Relaxed point defects in SnCaTe2 (I41/amd)

Each is one defect in a periodic cell, named by the atoms that it adds and removes. Nearby atoms may have rearranged, and its site needn't be the most stable one. Unless it was free, the lattice is the bulk crystal's, which may come from another functional.

One Te vacancy (Ca12Sn12Te23, charge +2), relaxed in r2SCAN+rVV10:
47
Lattice="3.1723 -9.5168 -6.3867 3.1723 9.5168 -6.3867 9.5168 -3.1723 6.3867" pbc="T T T"
Sn 6.371 -3.34 -9.597
Te 9.44 0.003 -6.488
Ca 6.32 -6.322 -6.375
Te 9.477 -6.34 -6.398
Sn 9.465 -3.168 -6.446
Te 12.697 -3.174 -6.371
Te 6.343 -3.139 -6.411
Ca 12.649 0.003 -6.378
Te 6.346 3.155 -6.405
Ca 6.318 6.336 -6.372
Ca 6.333 0.006 -6.187
Ca 6.567 -9.492 -3.23
Te 9.631 -9.522 -3.157
Te 6.307 -6.353 -3.198
Sn 9.542 -6.345 -3.168
Te 12.698 -6.33 -3.205
Sn 3.221 -6.182 -3.203
Te 3.178 -3.201 -3.176
Ca 6.336 -3.188 -3.184
Te 9.469 -3.169 -3.191
Ca 12.511 -3.194 -3.223
Te 12.686 -0.061 -3.201
Sn 3.252 -0.004 -3.16
Ca 12.679 3.125 -3.205
Te 3.236 3.203 -3.191
Ca 6.41 3.214 -3.187
Te 9.553 3.17 -3.189
Sn 9.514 6.321 -3.175
Te 6.315 6.4 -3.205
Te 6.334 0.011 -3.116
Sn 9.552 0.005 -3.142
Sn 12.653 -6.351 -0.101
Sn 12.666 -0.001 -0.099
Te 12.649 -9.498 -0.027
Sn 6.314 -6.335 -0.028
Te 9.525 -6.338 0.002
Te 6.311 -3.17 0.015
Ca 9.484 -3.182 -0.01
Te 12.702 -3.181 -0.044
Te 3.169 0.008 -0.009
Sn 6.334 0.012 0.023
Te 9.53 -0.02 -0.003
Te 12.654 3.134 -0.035
Ca 9.481 3.163 -0.018
Ca 9.58 0.019 3.188
Te 9.528 -3.187 3.289
Sn 9.473 -3.171 6.269

One Te vacancy (Ca12Sn12Te23, charge -2, atomic moments summing to 0.9 μB), relaxed in r2SCAN+rVV10:
47
Lattice="3.1723 -9.5168 -6.3867 3.1723 9.5168 -6.3867 9.5168 -3.1723 6.3867" pbc="T T T"
Sn 6.366 -0.002 -9.833
Sn 6.417 -3.051 -9.678
Sn 6.312 3.048 -9.714
Ca 6.281 -6.371 -6.467
Te 6.34 -3.198 -6.451
Sn 9.593 -3.171 -6.503
Ca 6.305 -0.019 -6.452
Te 9.474 -0.006 -6.507
Te 6.366 3.163 -6.452
Te 12.704 -3.162 -6.425
Ca 6.465 -9.542 -3.292
Te 6.32 -6.377 -3.27
Te 12.666 -6.337 -3.263
Te 3.184 -3.169 -3.256
Ca 6.318 -3.192 -3.273
Ca 12.611 -3.153 -3.255
Sn 3.137 -0.002 -3.259
Te 6.326 -0.014 -3.274
Te 12.65 0.031 -3.266
Te 3.218 3.175 -3.25
Ca 6.362 3.157 -3.274
Te 6.359 6.329 -3.278
Te 9.594 -9.512 -3.241
Sn 9.56 -6.344 -3.204
Te 9.5 -3.165 -3.237
Sn 9.523 0.01 -3.186
Te 9.549 3.177 -3.242
Ca 9.527 -9.526 -0.054
Te 12.656 -9.525 -0.084
Sn 12.695 -6.424 -0.068
Sn 6.298 -6.337 -0.13
Te 9.513 -6.347 -0.062
Ca 3.111 -3.165 -0.09
Te 6.301 -3.183 -0.092
Te 12.683 -3.175 -0.111
Te 3.151 -0.011 -0.058
Sn 6.18 -0.015 -0.11
Te 9.543 0.033 -0.061
Sn 12.667 0.104 -0.055
Te 6.308 3.163 -0.091
Ca 9.521 3.201 -0.053
Te 12.646 3.178 -0.079
Ca 9.507 -3.161 -0.022
Te 9.525 -3.158 3.131
Ca 9.546 -6.293 3.162
Sn 6.477 -3.174 3.236
Ca 9.585 -0.019 3.16

One Te vacancy (Ca12Sn12Te23, charge +3, atomic moments summing to 0.6 μB), relaxed in r2SCAN+rVV10:
47
Lattice="3.1723 -9.5168 -6.3867 3.1723 9.5168 -6.3867 9.5168 -3.1723 6.3867" pbc="T T T"
Sn 6.359 -3.359 -9.617
Te 9.441 0.006 -6.469
Ca 6.325 -6.329 -6.378
Te 9.482 -6.339 -6.386
Sn 9.475 -3.173 -6.439
Te 12.698 -3.174 -6.358
Te 6.34 -3.143 -6.4
Te 3.192 -0.008 -6.422
Ca 12.648 -0.003 -6.387
Te 6.371 3.157 -6.395
Ca 6.328 6.343 -6.376
Ca 6.337 0.004 -6.192
Ca 6.546 -9.495 -3.212
Te 9.612 -9.52 -3.166
Te 6.3 -6.352 -3.194
Sn 9.531 -6.344 -3.187
Te 12.678 -6.332 -3.212
Sn 3.212 -6.159 -3.221
Te 3.176 -3.194 -3.183
Ca 6.338 -3.179 -3.171
Te 9.475 -3.171 -3.2
Ca 12.52 -3.193 -3.212
Te 12.707 -0.061 -3.207
Sn 3.251 -0.003 -3.188
Sn 9.546 0.006 -3.161
Ca 12.674 3.127 -3.19
Te 3.223 3.2 -3.195
Ca 6.398 3.212 -3.172
Te 9.544 3.169 -3.201
Sn 9.512 6.318 -3.196
Te 6.269 6.399 -3.205
Te 6.337 0.013 -3.12
Sn 12.662 -6.354 -0.103
Sn 12.675 0.001 -0.103
Te 12.649 -9.494 -0.01
Sn 6.326 -6.334 -0.02
Te 9.529 -6.342 0.012
Te 6.324 -3.172 0.023
Ca 9.495 -3.181 -0.02
Te 3.185 0.007 0.009
Sn 6.336 0.019 0.025
Te 9.561 -0.018 0.005
Te 12.66 3.132 -0.017
Ca 9.486 3.165 -0.031
Ca 9.566 0.012 3.2
Te 9.507 -3.188 3.277
Sn 9.478 -3.172 6.256

One Te vacancy (Ca12Sn12Te23, charge -1, atomic moments summing to 0.4 μB), relaxed in r2SCAN+rVV10:
47
Lattice="3.1723 -9.5168 -6.3867 3.1723 9.5168 -6.3867 9.5168 -3.1723 6.3867" pbc="T T T"
Sn 6.143 0.032 -10.542
Sn 6.357 -3.003 -9.846
Te 9.451 -0.006 -6.55
Ca 6.31 -6.354 -6.47
Sn 9.405 -3.178 -6.527
Te 6.373 3.132 -6.453
Sn 9.413 3.156 -6.5
Te 6.451 -3.153 -6.441
Ca 12.711 -0.055 -6.403
Ca 6.296 -0.007 -6.361
Te 13.378 -3.172 -6.136
Sn 3.104 -6.48 -3.428
Ca 6.435 -9.539 -3.329
Te 6.278 -6.381 -3.258
Ca 6.353 3.18 -3.266
Te 6.29 6.355 -3.282
Te 9.576 -9.515 -3.202
Sn 9.538 -6.353 -3.219
Te 12.634 -6.366 -3.231
Te 3.183 -3.163 -3.235
Ca 6.303 -3.195 -3.231
Te 9.451 -3.168 -3.223
Sn 3.168 0.013 -3.206
Te 6.31 -0.012 -3.217
Sn 9.514 0.02 -3.168
Te 12.619 0.027 -3.242
Te 3.216 3.205 -3.243
Te 9.541 3.187 -3.205
Ca 12.522 -3.168 -3.148
Te 12.685 -9.458 -0.108
Te 9.564 -6.376 -0.054
Sn 12.617 -6.403 -0.068
Ca 3.117 -3.178 -0.079
Te 12.692 -3.18 -0.067
Te 3.16 -0.002 -0.057
Sn 6.189 -0.006 -0.054
Te 9.548 0.035 -0.063
Te 12.667 3.101 -0.112
Te 6.321 3.164 -0.076
Te 6.308 -3.187 0.023
Ca 9.512 -3.168 -0.02
Sn 12.656 0.055 -0.044
Ca 9.536 3.218 -0.018
Ca 9.544 -6.305 3.144
Te 9.533 -3.166 3.115
Ca 9.582 -0.026 3.144
Sn 6.559 -3.173 3.235

One Te vacancy (Ca12Sn12Te23, charge -3, atomic moments summing to 0.4 μB), relaxed in r2SCAN+rVV10:
47
Lattice="3.1723 -9.5168 -6.3867 3.1723 9.5168 -6.3867 9.5168 -3.1723 6.3867" pbc="T T T"
Sn 6.357 -0.006 -9.754
Sn 6.382 -2.934 -9.659
Sn 6.376 2.917 -9.71
Ca 6.282 -6.37 -6.479
Sn 9.604 -3.165 -6.508
Ca 6.286 -0.022 -6.506
Te 9.481 -0.005 -6.483
Te 6.343 -3.2 -6.446
Te 12.708 -3.165 -6.438
Te 6.375 3.162 -6.448
Ca 6.356 -9.534 -3.298
Te 6.367 -6.353 -3.278
Te 12.644 -6.35 -3.262
Te 3.195 -3.186 -3.251
Ca 6.334 -3.178 -3.277
Sn 3.125 -0.002 -3.274
Te 6.325 -0.009 -3.29
Te 12.633 0.041 -3.272
Te 3.207 3.187 -3.253
Ca 6.353 3.154 -3.277
Te 6.396 6.311 -3.276
Te 9.566 -9.518 -3.235
Sn 9.558 -6.35 -3.21
Te 9.525 -3.162 -3.231
Ca 12.703 -3.159 -3.244
Sn 9.566 0.006 -3.21
Te 9.549 3.179 -3.241
Ca 9.523 -9.529 -0.054
Te 12.66 -9.527 -0.083
Sn 6.295 -6.343 -0.127
Te 9.517 -6.348 -0.059
Ca 3.111 -3.165 -0.088
Te 6.297 -3.183 -0.101
Te 12.652 -3.171 -0.082
Te 3.172 -0.009 -0.074
Sn 6.172 -0.017 -0.137
Te 9.549 0.037 -0.059
Te 6.309 3.165 -0.096
Ca 9.526 3.201 -0.051
Te 12.648 3.191 -0.082
Sn 12.688 -6.422 -0.041
Ca 9.502 -3.157 -0.025
Sn 12.656 0.107 -0.05
Te 9.514 -3.162 3.124
Ca 9.556 -6.293 3.163
Sn 6.424 -3.168 3.238
Ca 9.569 -0.025 3.158

One Ca vacancy (Ca11Sn12Te24, charge -2), relaxed in r2SCAN+rVV10:
47
Lattice="3.1723 -9.5168 -6.3867 3.1723 9.5168 -6.3867 9.5168 -3.1723 6.3867" pbc="T T T"
Sn 6.326 0.007 -12.648
Te 6.385 0.004 -9.56
Ca 9.535 0.001 -9.552
Sn 6.391 -3.141 -9.471
Sn 6.371 3.126 -9.479
Ca 6.316 -6.34 -6.397
Te 6.344 -3.189 -6.393
Te 12.694 -3.181 -6.366
Sn 9.425 -3.117 -6.425
Te 9.454 0.006 -6.397
Ca 12.64 -0.006 -6.384
Sn 9.435 3.134 -6.435
Te 6.352 3.193 -6.397
Ca 6.311 6.342 -6.393
Te 9.552 -9.514 -3.154
Sn 9.551 -6.363 -3.164
Te 6.34 -6.34 -3.197
Te 12.678 -6.345 -3.203
Te 3.21 -3.171 -3.191
Te 9.559 -3.17 -3.195
Ca 6.376 -3.144 -3.233
Sn 3.227 -0.001 -3.235
Te 6.337 0.002 -3.22
Sn 9.509 -0.004 -3.243
Te 12.681 0.003 -3.194
Ca 6.37 3.147 -3.239
Te 3.211 3.183 -3.189
Te 9.552 3.177 -3.182
Te 6.339 6.341 -3.192
Ca 12.751 -3.17 -3.145
Sn 6.321 -0.002 -0.189
Te 12.653 -9.52 -0.03
Te 9.527 -6.346 -0.002
Sn 12.684 -6.298 -0.023
Te 6.307 -3.175 -0.041
Ca 9.502 -3.165 -0.003
Te 12.654 -3.183 -0.01
Te 3.181 0.002 0.016
Te 9.534 0.01 -0.002
Sn 12.693 -0.045 -0.032
Te 6.319 3.176 -0.037
Ca 9.494 3.169 -0.004
Te 12.648 3.159 -0.034
Ca 9.546 -6.333 3.186
Sn 6.418 -3.157 3.234
Te 9.51 -3.175 3.166
Ca 9.537 -0.01 3.186

One Sn vacancy (Ca12Sn11Te24, charge -2), relaxed in r2SCAN+rVV10:
47
Lattice="3.1723 -9.5168 -6.3867 3.1723 9.5168 -6.3867 9.5168 -3.1723 6.3867" pbc="T T T"
Sn 6.392 -3.133 -9.606
Te 6.357 -0.003 -9.59
Ca 6.283 -6.37 -6.399
Te 6.331 -3.208 -6.384
Sn 9.611 -3.164 -6.417
Te 12.694 -3.174 -6.391
Ca 6.309 -0.016 -6.435
Te 9.492 -0.003 -6.419
Ca 12.69 -0.02 -6.384
Te 6.37 3.179 -6.378
Ca 6.289 6.36 -6.394
Ca 6.322 -9.527 -3.234
Te 9.538 -9.516 -3.172
Sn 3.192 -6.404 -3.25
Te 6.331 -6.355 -3.208
Te 12.664 -6.364 -3.202
Te 3.2 -3.184 -3.181
Ca 6.364 -3.176 -3.215
Te 9.556 -3.174 -3.165
Ca 12.739 -3.172 -3.2
Sn 3.143 -0.007 -3.209
Te 6.328 -0.004 -3.218
Te 12.673 0.016 -3.208
Te 3.202 3.184 -3.187
Ca 6.365 3.167 -3.207
Te 9.551 3.17 -3.174
Te 6.34 6.337 -3.208
Sn 9.563 -6.357 -3.144
Sn 9.542 -0.007 -3.132
Te 12.654 -9.525 -0.003
Te 9.512 -6.356 0.001
Sn 12.695 -6.422 -0.018
Sn 6.307 -6.339 -0.04
Te 6.305 -3.183 -0.044
Ca 9.504 -3.167 0.044
Te 12.663 -3.182 -0.029
Te 3.18 -0.004 -0.02
Sn 6.193 -0.017 -0.043
Te 9.557 0.026 0.004
Sn 12.667 0.087 -0.024
Te 6.31 3.164 -0.027
Ca 9.52 3.192 0.005
Te 12.648 3.169 -0.006
Ca 9.546 -6.307 3.226
Te 9.516 -3.172 3.202
Ca 9.54 -0.038 3.226
Sn 6.458 -3.172 3.286

One interstitial Te atom (Ca12Sn12Te25, charge -2), relaxed in r2SCAN+rVV10:
49
Lattice="3.1723 -9.5168 -6.3867 3.1723 9.5168 -6.3867 9.5168 -3.1723 6.3867" pbc="T T T"
Sn 6.34 -0.005 -12.756
Ca 9.481 -0.001 -9.603
Te 6.362 0.048 -9.54
Sn 6.277 -3.129 -9.446
Te 9.174 -6.121 -6.634
Te 9.438 0.069 -6.511
Ca 6.155 -6.297 -6.405
Sn 9.423 -3.061 -6.418
Ca 6.321 0.033 -6.372
Ca 12.582 0.028 -6.365
Te 6.399 3.222 -6.395
Te 6.337 -3.126 -6.285
Te 12.621 -2.999 -6.265
Ca 6.294 6.384 -6.305
Sn 3.163 -3.108 -6.205
Te 3.185 -0.01 -6.243
Sn 9.741 -6.481 -3.437
Te 9.516 2.998 -3.363
Te 9.554 -3.344 -3.293
Sn 9.602 -0.17 -3.292
Ca 6.295 3.143 -3.279
Te 6.33 -6.332 -3.247
Te 6.349 -0.005 -3.214
Te 12.718 0.051 -3.21
Ca 12.724 3.134 -3.171
Te 3.093 3.19 -3.202
Te 6.316 6.309 -3.205
Sn 9.416 6.302 -3.198
Te 9.394 -9.734 -3.062
Sn 3.266 -6.296 -3.118
Ca 6.39 -3.168 -3.131
Ca 12.695 -3.022 -3.067
Sn 3.195 0.008 -3.093
Te 3.221 -3.144 -2.987
Te 12.883 -6.01 -2.666
Ca 9.554 3.638 -0.46
Te 9.817 -0.626 -0.445
Sn 6.346 -6.273 -0.115
Ca 9.496 -3.494 -0.021
Te 6.311 -3.121 0.028
Sn 12.634 -0.052 -0.038
Sn 6.404 0.241 -0.016
Te 12.591 3.149 0.02
Te 12.572 -9.508 0.069
Te 9.56 -6.467 0.056
Te 3.091 0.034 0.053
Te 8.552 1.658 1.345
Te 9.472 -3.276 3.203
Ca 9.494 -0.215 3.377

One interstitial Te atom (Ca12Sn12Te25, charge -1, atomic moments summing to 0.6 μB), relaxed in r2SCAN+rVV10:
49
Lattice="3.1723 -9.5168 -6.3867 3.1723 9.5168 -6.3867 9.5168 -3.1723 6.3867" pbc="T T T"
Sn 6.27 -3.138 -9.485
Te 6.359 0.038 -9.54
Te 9.296 -6.125 -6.569
Te 9.431 0.088 -6.533
Ca 6.229 -6.287 -6.391
Sn 9.407 -3.056 -6.424
Ca 6.297 0.041 -6.367
Ca 12.594 0.04 -6.363
Te 6.361 3.227 -6.377
Sn 15.84 -3.175 -6.348
Te 6.332 -3.114 -6.318
Te 12.666 -2.979 -6.28
Te 3.149 0.022 -6.282
Ca 6.278 6.389 -6.322
Sn 3.128 -3.105 -6.233
Sn 9.71 -6.476 -3.402
Sn 9.551 -0.118 -3.366
Te 9.514 3.007 -3.352
Te 9.54 -3.337 -3.269
Ca 6.294 3.146 -3.254
Ca 6.315 -9.522 -3.235
Te 6.391 -6.342 -3.242
Te 6.338 -0.005 -3.195
Te 12.728 0.05 -3.202
Ca 12.716 3.12 -3.177
Te 3.101 3.185 -3.181
Te 6.299 6.31 -3.202
Sn 9.41 6.3 -3.2
Te 9.417 -9.731 -3.071
Sn 3.246 -6.303 -3.094
Ca 6.384 -3.172 -3.149
Ca 12.686 -3.012 -3.098
Sn 3.183 0.004 -3.117
Te 3.22 -3.148 -3.026
Te 12.82 -6.007 -2.747
Te 9.75 -0.582 -0.505
Ca 9.502 3.644 -0.422
Sn 6.319 -6.283 -0.12
Te 9.539 -6.458 0.014
Ca 9.46 -3.471 -0.007
Te 6.288 -3.1 0.027
Te 3.162 0.039 0.025
Sn 12.628 -0.024 -0.033
Sn 6.375 0.179 0.03
Te 12.579 3.18 0.014
Te 12.608 -9.47 0.138
Te 8.81 1.511 1.376
Te 9.464 -3.317 3.197
Ca 9.508 -0.308 3.522

One interstitial Ca atom (Ca13Sn12Te24, charge +2), relaxed in r2SCAN+rVV10:
49
Lattice="3.1723 -9.5168 -6.3867 3.1723 9.5168 -6.3867 9.5168 -3.1723 6.3867" pbc="T T T"
Sn 6.392 -3.207 -9.566
Te 6.398 -0.021 -9.592
Sn 6.309 3.146 -9.529
Sn 9.472 -3.075 -6.48
Ca 6.31 -0.006 -6.462
Ca 6.366 -6.332 -6.387
Sn 3.179 -3.171 -6.402
Te 6.371 -3.162 -6.412
Sn 15.778 -3.157 -6.4
Te 12.706 -3.1 -6.366
Te 9.484 0.099 -6.373
Sn 9.418 3.128 -6.405
Sn 3.172 3.186 -6.357
Te 6.384 3.166 -6.413
Te 3.229 6.346 -6.39
Te 3.182 -6.333 -6.33
Ca 12.691 0.047 -6.248
Sn 3.113 -0.043 -3.256
Te 6.35 -0.008 -3.261
Ca 6.428 3.196 -3.295
Ca 6.394 -9.521 -3.196
Te 12.774 -6.404 -3.231
Te 6.341 -6.336 -3.174
Te 3.223 -3.194 -3.209
Ca 6.367 -3.181 -3.247
Ca 12.734 -3.221 -3.191
Sn 9.54 0.045 -3.175
Te 3.284 3.139 -3.182
Te 9.607 3.087 -3.243
Sn 9.514 6.29 -3.161
Te 6.397 6.368 -3.213
Te 9.544 -3.163 -3.144
Te 12.704 -0.042 -3.131
Ca 12.769 3.122 -3.144
Te 9.522 -9.769 -2.899
Sn 9.283 -6.062 -2.808
Sn 6.035 -0.264 -0.396
Te 6.306 3.452 -0.258
Ca 9.699 3.364 -0.158
Te 6.318 -3.172 -0.057
Ca 3.183 -3.179 -0.02
Te 12.658 -3.168 -0.022
Ca 9.509 -3.09 0.03
Te 3.157 -0.012 -0.036
Te 9.628 0.076 0.034
Te 9.529 -6.272 0.056
Ca 7.485 1.573 1.586
Te 9.527 -3.252 3.194
Ca 9.737 -0.171 3.377

One interstitial Ca atom (Ca13Sn12Te24, charge +1, atomic moments summing to 0.5 μB), relaxed in r2SCAN+rVV10:
49
Lattice="3.1723 -9.5168 -6.3867 3.1723 9.5168 -6.3867 9.5168 -3.1723 6.3867" pbc="T T T"
Sn 6.379 -3.266 -9.558
Te 6.388 -0.071 -9.592
Sn 6.283 3.065 -9.599
Sn 9.496 -3.056 -6.496
Ca 6.327 -0.01 -6.46
Te 6.402 3.158 -6.455
Te 3.195 -6.354 -6.363
Ca 6.375 -6.34 -6.406
Sn 3.206 -3.209 -6.364
Te 6.433 -3.164 -6.391
Te 12.739 -3.123 -6.363
Te 9.501 0.123 -6.386
Te 3.224 6.334 -6.371
Ca 12.702 0.035 -6.248
Ca 10.542 -7.766 -4.653
Ca 6.427 3.18 -3.352
Te 6.346 -0.033 -3.254
Te 9.598 3.123 -3.264
Ca 6.395 -9.537 -3.206
Te 6.128 -6.402 -3.249
Te 12.812 -6.392 -3.197
Te 3.25 -3.232 -3.186
Ca 6.416 -3.238 -3.217
Ca 12.733 -3.22 -3.191
Te 9.581 -3.035 -3.203
Sn 3.138 -0.095 -3.244
Sn 9.587 0.088 -3.195
Te 3.283 3.105 -3.187
Sn 9.513 6.286 -3.163
Te 6.402 6.36 -3.241
Te 12.628 -0.021 -3.117
Ca 12.78 3.132 -3.11
Te 9.526 -9.789 -2.899
Sn 9.081 -5.9 -2.658
Sn 6.1 -0.187 -0.377
Te 6.327 3.463 -0.33
Ca 9.685 3.329 -0.163
Sn 6.288 -6.342 -0.099
Ca 3.193 -3.183 -0.023
Te 12.665 -3.185 -0.016
Te 6.337 -3.122 -0.047
Ca 9.511 -3.137 -0.005
Te 3.184 -0.012 -0.036
Sn 12.646 -0.009 0.028
Sn 12.623 6.335 -0.033
Te 9.544 0.089 0.075
Te 9.678 -6.325 0.176
Te 9.534 -3.243 3.188
Ca 9.712 -0.156 3.332

One interstitial Sn atom (Ca12Sn13Te24, charge +4), loosely relaxed in r2SCAN+rVV10:
49
Lattice="3.1723 -9.5168 -6.3867 3.1723 9.5168 -6.3867 9.5168 -3.1723 6.3867" pbc="T T T"
Sn 6.387 -3.155 -9.567
Te 6.405 0.03 -9.598
Ca 9.54 -0.045 -9.565
Ca 6.281 -0.1 -6.494
Ca 6.337 -6.389 -6.356
Te 6.401 -3.25 -6.403
Sn 3.207 -3.128 -6.376
Sn 15.69 -3.131 -6.438
Sn 9.501 -3.001 -6.352
Te 12.662 -2.993 -6.401
Sn 9.54 3.016 -6.447
Te 3.164 6.39 -6.358
Te 3.193 -6.305 -6.309
Te 9.531 -6.122 -6.309
Te 9.515 0.015 -6.344
Te 6.42 3.056 -6.326
Sn 3.408 3.232 -6.332
Ca 6.247 6.2 -6.339
Sn 3.041 0.051 -3.354
Ca 6.418 -3.293 -3.29
Te 6.403 -0.027 -3.281
Sn 3.271 -6.328 -3.151
Te 12.697 -6.263 -3.153
Ca 12.756 -3.091 -3.183
Te 9.601 3.223 -3.151
Te 6.385 -6.421 -3.147
Te 3.271 -3.114 -3.136
Te 9.585 -3.059 -3.144
Sn 9.68 0.095 -3.111
Te 12.732 0.09 -3.101
Te 3.302 3.187 -3.142
Ca 6.441 3.185 -3.145
Te 6.385 6.334 -3.136
Sn 9.517 6.331 -3.132
Te 9.601 -9.438 -3.048
Sn 9.602 -6.127 -2.937
Sn 5.516 -0.83 -0.787
Te 6.317 -3.411 -0.037
Ca 9.517 -3.055 0.026
Te 12.652 -3.114 -0.009
Te 2.956 -0.074 -0.02
Ca 9.606 3.379 0.024
Te 9.527 -6.202 0.072
Te 9.76 0.161 0.134
Ca 9.587 -9.352 0.171
Sn 7.097 0.778 0.738
Te 9.505 -3.069 3.193
Ca 9.604 -6.253 3.263
Ca 9.696 0.086 3.359

One interstitial Sn atom (Ca12Sn13Te24, charge +2), relaxed in r2SCAN+rVV10:
49
Lattice="3.1723 -9.5168 -6.3867 3.1723 9.5168 -6.3867 9.5168 -3.1723 6.3867" pbc="T T T"
Te 6.409 0.021 -9.597
Sn 6.336 3.18 -9.56
Sn 6.373 -3.175 -9.547
Te 9.406 -5.995 -6.665
Sn 9.472 -3.026 -6.489
Ca 6.324 0.018 -6.465
Ca 6.314 -6.306 -6.399
Sn 3.209 -3.158 -6.392
Te 12.712 -3.163 -6.361
Sn 15.766 -3.16 -6.426
Te 6.392 -3.128 -6.388
Te 9.501 0.125 -6.39
Sn 9.449 3.133 -6.398
Sn 3.19 3.181 -6.364
Te 6.414 3.18 -6.431
Te 3.183 6.347 -6.372
Ca 6.326 6.347 -6.399
Ca 12.697 0.015 -6.24
Sn 3.115 -0.004 -3.252
Ca 6.408 3.194 -3.314
Ca 6.375 -9.524 -3.206
Te 6.397 -6.339 -3.178
Ca 6.374 -3.185 -3.231
Te 9.559 -3.192 -3.171
Ca 12.758 -3.2 -3.185
Te 3.235 -3.148 -3.178
Te 6.378 0.002 -3.234
Sn 9.572 0.012 -3.168
Te 9.601 3.041 -3.197
Te 3.243 3.178 -3.19
Te 6.399 6.353 -3.225
Te 12.802 -6.352 -3.12
Te 12.745 -0.029 -3.134
Ca 12.769 3.147 -3.125
Sn 9.5 6.206 -3.136
Te 9.485 -9.86 -2.894
Sn 9.361 -6.094 -2.834
Sn 6.028 -0.282 -0.385
Te 12.678 -9.507 0.016
Te 6.319 -3.164 -0.031
Te 12.678 -3.175 -0.012
Ca 9.526 -3.134 0.025
Te 3.172 0.009 -0.037
Te 9.678 0.006 -0.047
Ca 9.604 3.237 -0.04
Te 9.574 -6.312 0.051
Sn 7.335 1.523 1.541
Te 9.535 -3.213 3.188
Ca 9.646 -0.069 3.271

One interstitial Sn atom (Ca12Sn13Te24, charge +3, atomic moments summing to 0.6 μB), relaxed in r2SCAN+rVV10:
49
Lattice="3.1723 -9.5168 -6.3867 3.1723 9.5168 -6.3867 9.5168 -3.1723 6.3867" pbc="T T T"
Te 6.424 0.04 -9.553
Sn 6.376 -3.098 -9.52
Ca 9.591 -0.016 -9.455
Te 6.383 -3.184 -6.388
Sn 3.204 -3.12 -6.386
Te 12.629 -3.075 -6.368
Sn 15.711 -3.096 -6.375
Ca 6.341 -0.026 -6.445
Sn 3.359 3.284 -6.379
Te 3.175 -6.286 -6.322
Ca 6.347 -6.333 -6.326
Te 9.535 -6.262 -6.3
Sn 9.511 -3.048 -6.312
Te 9.55 0.002 -6.319
Te 6.421 3.14 -6.33
Ca 6.235 6.25 -6.238
Te 6.723 0.041 -3.368
Sn 2.964 0.214 -3.4
Ca 6.541 -3.271 -3.272
Ca 12.792 -3.094 -3.177
Te 9.626 -9.446 -3.097
Te 6.442 -6.375 -3.115
Sn 3.318 -6.308 -3.118
Te 12.739 -6.261 -3.122
Te 3.331 -3.132 -3.109
Te 9.663 -3.088 -3.124
Sn 9.761 0.09 -3.101
Te 12.86 0.084 -3.109
Te 3.298 3.213 -3.134
Ca 6.47 3.177 -3.131
Te 9.648 3.227 -3.128
Te 6.399 6.333 -3.094
Sn 9.478 6.361 -3.102
Sn 9.613 -6.217 -3.015
Sn 4.982 -0.976 -1.365
Sn 6.406 -6.379 0.006
Te 6.324 -3.303 0.017
Ca 9.505 -3.103 0.025
Te 12.672 -3.1 0.028
Te 12.66 3.242 0.041
Ca 9.544 3.277 0.044
Ca 9.566 -9.424 0.126
Te 9.577 -6.261 0.076
Te 9.634 0.09 0.104
Te 2.85 0.055 0.232
Sn 6.795 0.406 0.447
Te 9.538 -3.07 3.21
Ca 9.635 -6.261 3.267
Ca 9.658 0.097 3.316

One interstitial Sn atom (Ca12Sn13Te24, charge +1, atomic moments summing to 0.6 μB), loosely relaxed in r2SCAN+rVV10:
49
Lattice="3.1723 -9.5168 -6.3867 3.1723 9.5168 -6.3867 9.5168 -3.1723 6.3867" pbc="T T T"
Te 6.4 0.045 -9.592
Sn 6.367 -3.14 -9.52
Te 9.412 -6.01 -6.646
Ca 6.336 0.05 -6.485
Ca 6.316 -6.279 -6.378
Sn 3.219 -3.136 -6.377
Te 6.368 -3.107 -6.375
Sn 15.724 -3.129 -6.401
Sn 9.465 -3.034 -6.431
Te 3.164 0.014 -6.371
Te 9.519 0.091 -6.395
Sn 9.537 3.123 -6.395
Sn 3.262 3.215 -6.358
Te 6.453 3.223 -6.43
Te 12.647 -3.187 -6.323
Ca 12.702 -0.002 -6.208
Te 6.496 0.065 -3.366
Ca 6.413 3.226 -3.303
Ca 6.376 -9.482 -3.188
Sn 3.245 -6.303 -3.17
Te 6.433 -6.308 -3.173
Te 9.578 -3.222 -3.164
Ca 12.749 -3.178 -3.152
Te 3.257 -3.113 -3.155
Ca 6.4 -3.149 -3.193
Sn 3.122 0.034 -3.237
Sn 9.617 0.001 -3.204
Te 9.614 3.055 -3.166
Te 3.227 3.207 -3.173
Te 6.369 6.39 -3.213
Te 12.777 -6.326 -3.1
Te 12.788 -0.008 -3.113
Sn 9.477 6.219 -3.086
Te 9.474 -9.826 -2.857
Sn 9.559 -6.235 -2.945
Sn 5.768 -0.452 -0.565
Te 9.749 -0.045 -0.071
Te 12.67 -9.485 0.012
Te 9.587 -6.34 0.044
Te 6.337 -3.278 0.04
Ca 9.519 -3.171 0.025
Ca 3.148 -3.126 0.004
Te 2.954 0.069 0.032
Ca 9.54 3.199 0.029
Te 12.674 3.197 0.024
Sn 7.256 1.182 1.213
Te 9.536 -3.176 3.196
Ca 9.597 -0.003 3.249
Ca 9.603 -6.345 3.257
